Relaxed surfaces of CuAlSTe (I212121)

Miller indices refer to the conventional cell with roughly a = 5.6 Å, b = 5.6 Å, c = 11.3 Å. A slab's termination, or an adsorbate's site, needn't be the most stable one. Unless it was free, the lattice is the bulk crystal's, which may come from another functional.

A (001) slab (6 Al, 6 Cu, 6 S and 6 Te atoms), relaxed in r2SCAN+rVV10:
24
Lattice="5.6561 0 0 0 5.6625 0 0 0 30.9979" pbc="T T F"
Te 5.438 4.148 6.756
Cu 0.106 5.636 8.658
Al 4.51 3.384 8.901
S 2.646 4.189 9.842
S 5.504 1.637 10.033
Cu 4.212 5.479 10.935
Al 1.486 2.784 11.186
Te 2.948 1.308 12.7
Te 5.598 4.194 12.71
Al 1.41 5.625 14.273
Cu 4.231 2.786 14.36
S 0 1.314 15.499
S 2.828 4.269 15.499
Cu 1.425 2.786 16.638
Al 4.247 5.625 16.725
Te 2.708 1.308 18.298
Te 0.059 4.194 18.288
Al 4.17 2.784 19.812
Cu 1.444 5.479 20.063
S 0.152 1.637 20.965
S 3.011 4.189 21.156
Al 1.146 3.384 22.097
Cu 5.55 5.636 22.34
Te 0.218 4.148 24.242

A (101) slab (8 Al, 8 Cu, 8 S and 8 Te atoms), relaxed in r2SCAN+rVV10 with the first 11 atoms held:
32
Lattice="5.6561 0 0 -2.8281 6.2566 0 0 0 33.6355" pbc="T T F"
Te -0.077 4.335 13.375
Al 1.414 2.305 13.933
S 0 0.6 14.571
Cu -1.414 5.184 15.394
Te 2.905 3.054 15.9
Cu 4.242 0.923 16.406
S 0 5.507 17.229
Al 1.414 3.802 17.867
Te -0.077 1.772 18.425
Al -1.414 5.999 18.982
S 2.828 4.294 19.621
S 2.852 4.224 7.403
Te 2.703 0.526 7.93
Al 3.796 2.71 8.658
Al 1.34 4.872 8.875
S 0.118 3.058 9.692
Cu 1.752 1.402 10.156
Te 2.91 5.689 10.804
Cu -1.475 3.505 11.3
S 2.85 1.784 12.193
Al 4.28 0.087 12.813
Cu 4.226 2.618 20.446
Te 2.902 0.472 20.949
Cu 1.48 4.639 21.491
S -0.001 2.999 22.253
Al 1.369 1.272 22.861
Te 2.796 5.438 23.545
Al -1.227 3.467 24.17
S 2.927 1.695 24.513
Cu 0.823 5.831 25.075
Cu 1.443 2.851 25.557
Te -0.349 4.137 26.516
